Relaxed structures: Pd(111) on Al2O3(01−12) (corundum structure)

The metal film is strained to fit the substrate, and the learned potential PET-MAD placed it. DFT then relaxed the substrate's upper half and the film's two nearest planes, with the rest of the film rigid.

The substrate's slab alone (48 Al and 72 O atoms), relaxed in r2SCAN+rVV10:
120
Lattice="4.7521 0 0 0 20.482 0 0 0 28.7587" pbc="T T F"
O 0.765 1.453 5.5
O 1.61 4.013 5.5
O 0.765 6.573 5.5
O 1.61 9.133 5.5
O 0.765 11.694 5.5
O 1.61 14.254 5.5
O 0.765 16.814 5.5
O 1.61 19.375 5.5
Al 2.241 0.559 5.905
Al 0.134 3.12 5.905
Al 2.241 5.68 5.905
Al 0.134 8.24 5.905
Al 2.241 10.8 5.905
Al 0.134 13.361 5.905
Al 2.241 15.921 5.905
Al 0.134 18.481 5.905
O 3.305 2.035 6.42
O 3.822 4.595 6.42
O 3.305 7.155 6.42
O 3.822 9.716 6.42
O 3.305 12.276 6.42
O 3.822 14.836 6.42
O 3.305 17.396 6.42
O 3.822 19.957 6.42
Al 4.736 0.916 7.186
Al 2.391 3.477 7.186
Al 4.736 6.037 7.186
Al 2.391 8.597 7.186
Al 4.736 11.157 7.186
Al 2.391 13.718 7.186
Al 4.736 16.278 7.186
Al 2.391 18.838 7.186
O 1.642 0.176 7.635
O 0.733 2.736 7.635
O 1.642 5.297 7.635
O 0.733 7.857 7.635
O 1.642 10.417 7.635
O 0.733 12.977 7.635
O 1.642 15.538 7.635
O 0.733 18.098 7.635
O 4.014 1.002 8.912
O 3.113 3.562 8.912
O 4.014 6.122 8.912
O 3.113 8.683 8.912
O 4.014 11.243 8.912
O 3.113 13.803 8.912
O 4.014 16.363 8.912
O 3.113 18.924 8.912
Al 2.374 0.23 9.304
Al 0.002 2.791 9.304
Al 2.374 5.351 9.304
Al 0.002 7.911 9.304
Al 2.374 10.471 9.304
Al 0.002 13.032 9.304
Al 2.374 15.592 9.304
Al 0.002 18.152 9.304
O 1.456 1.672 9.998
O 0.92 4.233 9.998
O 1.456 6.793 9.998
O 0.92 9.353 9.998
O 1.456 11.913 9.998
O 0.92 14.474 9.998
O 1.456 17.034 9.998
O 0.92 19.594 9.998
Al 0.002 0.554 10.691
Al 2.374 3.115 10.691
Al 0.002 5.675 10.691
Al 2.374 8.235 10.691
Al 0.002 10.795 10.691
Al 2.374 13.356 10.691
Al 0.002 15.916 10.691
Al 2.374 18.476 10.691
O 4.014 2.343 11.082
O 3.113 4.903 11.082
O 4.014 7.463 11.082
O 3.113 10.024 11.082
O 4.014 12.584 11.082
O 3.113 15.144 11.082
O 4.014 17.704 11.082
O 3.113 20.265 11.082
O 0.733 0.609 12.359
O 1.643 3.169 12.359
O 0.733 5.729 12.359
O 1.643 8.289 12.359
O 0.733 10.849 12.359
O 1.643 13.41 12.359
O 0.733 15.97 12.359
O 1.643 18.53 12.359
Al 4.736 2.429 12.808
Al 2.391 4.989 12.808
Al 4.736 7.549 12.808
Al 2.391 10.109 12.808
Al 4.736 12.67 12.808
Al 2.391 15.23 12.808
Al 4.736 17.79 12.808
Al 2.391 20.35 12.808
O 3.305 1.31 13.573
O 3.822 3.87 13.573
O 3.305 6.431 13.573
O 3.822 8.991 13.573
O 3.305 11.551 13.573
O 3.822 14.111 13.573
O 3.305 16.672 13.573
O 3.822 19.232 13.573
Al 0.134 0.226 14.088
Al 2.241 2.786 14.088
Al 0.134 5.346 14.088
Al 2.241 7.906 14.088
Al 0.134 10.467 14.088
Al 2.241 13.027 14.088
Al 0.134 15.587 14.088
Al 2.241 18.147 14.088
O 0.765 1.893 14.493
O 1.61 4.453 14.493
O 0.765 7.013 14.493
O 1.61 9.574 14.493
O 0.765 12.134 14.493
O 1.61 14.694 14.493
O 0.765 17.255 14.493
O 1.61 19.815 14.493

The strained film alone (56 Pd atoms), relaxed in r2SCAN+rVV10:
56
Lattice="4.7521 0 0 0 20.482 0 0 0 28.7587" pbc="T T F"
Pd 3.126 0.853 16.907
Pd 0.75 2.316 16.907
Pd 3.126 3.779 16.907
Pd 0.75 5.242 16.907
Pd 3.126 6.705 16.907
Pd 0.75 8.168 16.907
Pd 3.126 9.631 16.907
Pd 0.75 11.094 16.907
Pd 3.126 12.557 16.907
Pd 0.75 14.02 16.907
Pd 3.126 15.483 16.907
Pd 0.75 16.946 16.907
Pd 3.126 18.409 16.907
Pd 0.75 19.872 16.907
Pd 0.056 0.85 19.099
Pd 2.432 2.313 19.099
Pd 0.056 3.776 19.099
Pd 2.432 5.239 19.099
Pd 0.056 6.702 19.099
Pd 2.432 8.165 19.099
Pd 0.056 9.628 19.099
Pd 2.432 11.091 19.099
Pd 0.056 12.554 19.099
Pd 2.432 14.017 19.099
Pd 0.056 15.48 19.099
Pd 2.432 16.943 19.099
Pd 0.056 18.406 19.099
Pd 2.432 19.869 19.099
Pd 1.726 0.849 21.259
Pd 4.102 2.312 21.259
Pd 1.726 3.775 21.259
Pd 4.102 5.238 21.259
Pd 1.726 6.701 21.259
Pd 4.102 8.164 21.259
Pd 1.726 9.627 21.259
Pd 4.102 11.09 21.259
Pd 1.726 12.553 21.259
Pd 4.102 14.016 21.259
Pd 1.726 15.479 21.259
Pd 4.102 16.942 21.259
Pd 1.726 18.405 21.259
Pd 4.102 19.868 21.259
Pd 3.31 0.849 23.506
Pd 0.934 2.312 23.506
Pd 3.31 3.775 23.506
Pd 0.934 5.238 23.506
Pd 3.31 6.701 23.506
Pd 0.934 8.164 23.506
Pd 3.31 9.627 23.506
Pd 0.934 11.09 23.506
Pd 3.31 12.553 23.506
Pd 0.934 14.016 23.506
Pd 3.31 15.479 23.506
Pd 0.934 16.942 23.506
Pd 3.31 18.405 23.506
Pd 0.934 19.868 23.506
